Relaxed structures from a DFT study of a free-standing 1.22 nm thick (111) film of CoAl (Pm-3m); 15 atomic layers, both faces Al-terminated

They can include metastable forms, forms that only their symmetry keeps from distorting, and reference structures, such as a clean host or a free molecule. Many lattices were held, and may come from another functional.

A film (8 Al and 7 Co atoms), relaxed in PBEsol:
15
Lattice="3.9926 0 0 1.9963 3.4577 0 0 0 26.4" pbc="T T F"
Al 1.996 1.153 7.505
Co 3.993 2.305 8.387
Al 0 0 9.037
Co 1.996 1.153 9.972
Al 3.993 2.305 10.754
Co 0 0 11.572
Al 1.996 1.153 12.387
Co 3.993 2.305 13.2
Al 0 0 14.013
Co 1.996 1.153 14.828
Al 3.993 2.305 15.646
Co 0 0 16.428
Al 1.996 1.153 17.363
Co 3.993 2.305 18.013
Al 0 0 18.895
